Relaxed structures: In0.8125Al0.1875As0.75P0.25/InP on InP(001)

Each layer is strained to the substrate's lattice, and an alloy is one quasirandom cell.

A superlattice of the two layers (Al5As17In43P31), relaxed in r2SCAN:
96
Lattice="8.3226 0 0 0 8.3226 0 0 0 35.7285" pbc="T T T"
Al 4.167 0.001 0.683
In 8.319 8.315 0.706
In -0.001 4.175 0.812
Al 4.162 4.167 0.782
As 2.193 8.316 2.121
As 6.13 8.316 2.141
P 2.21 4.177 2.158
P 6.113 4.177 2.162
In 2.144 2.108 3.653
In 6.178 2.118 3.669
In 2.176 6.225 3.693
In 6.145 6.215 3.709
As 0.007 2.106 5.157
As 0.007 6.219 5.16
As 4.153 1.996 5.316
P 4.152 6.324 5.309
In -0.001 0 6.714
In 4.124 4.203 6.74
Al 4.156 8.272 6.688
In 0.047 4.162 6.773
As 2.198 8.314 8.174
As 6.12 8.313 8.171
P 2.105 4.166 8.269
As 6.227 4.164 8.268
In 2.15 2.101 9.754
In 6.17 2.058 9.795
In 2.143 6.218 9.764
In 6.177 6.259 9.805
As 0.01 2.085 11.251
As 0.01 6.237 11.252
As 4.147 2.098 11.472
As 4.148 6.224 11.471
In 8.321 4.168 12.838
In 0.011 8.317 12.795
Al 4.151 8.322 12.79
Al 4.159 4.162 12.869
P 2.183 4.172 14.219
P 6.136 4.172 14.216
As 2.189 8.313 14.247
As 6.136 8.312 14.225
In 2.119 2.13 15.746
In 6.202 2.125 15.738
In 2.16 6.194 15.788
In 6.162 6.198 15.781
As 8.32 2.096 17.271
As 8.32 6.225 17.267
As 4.163 2.094 17.354
P 4.163 6.219 17.353
In 8.322 8.319 18.837
In 4.163 4.196 18.889
In 8.321 4.164 18.871
In 4.162 8.275 18.858
P 2.075 8.314 20.327
P 6.247 8.314 20.329
P 2.076 4.169 20.35
P 6.247 4.169 20.353
In 2.083 2.075 21.809
In 6.24 2.075 21.81
In 2.074 6.246 21.825
In 6.249 6.246 21.827
P 0 2.078 23.285
P 4.161 2.078 23.289
P 0 6.244 23.304
P 4.161 6.244 23.294
In 0 0.004 24.77
In 4.161 0.001 24.772
In 0 4.156 24.768
In 4.161 4.16 24.769
P 2.079 0.001 26.245
P 6.244 0.001 26.245
P 2.079 4.16 26.246
P 6.244 4.16 26.246
In 2.076 2.079 27.723
In 6.247 2.079 27.724
In 2.076 6.244 27.722
In 6.247 6.244 27.722
P 0 2.077 29.211
P 4.161 2.076 29.186
P 0 6.247 29.212
P 4.161 6.248 29.187
In 4.161 4.161 30.648
In 0.001 0.001 30.703
In 4.161 0.002 30.669
In 0.001 4.162 30.687
P 2.102 4.161 32.14
P 6.222 4.161 32.137
P 2.099 0.004 32.169
P 6.224 0.004 32.167
In 2.123 2.097 33.637
In 6.201 2.098 33.634
In 2.127 6.229 33.629
In 6.197 6.229 33.625
P 8.322 2.113 35.044
P 8.322 6.214 35.022
P 4.164 2.104 35.202
P 4.164 6.225 35.196
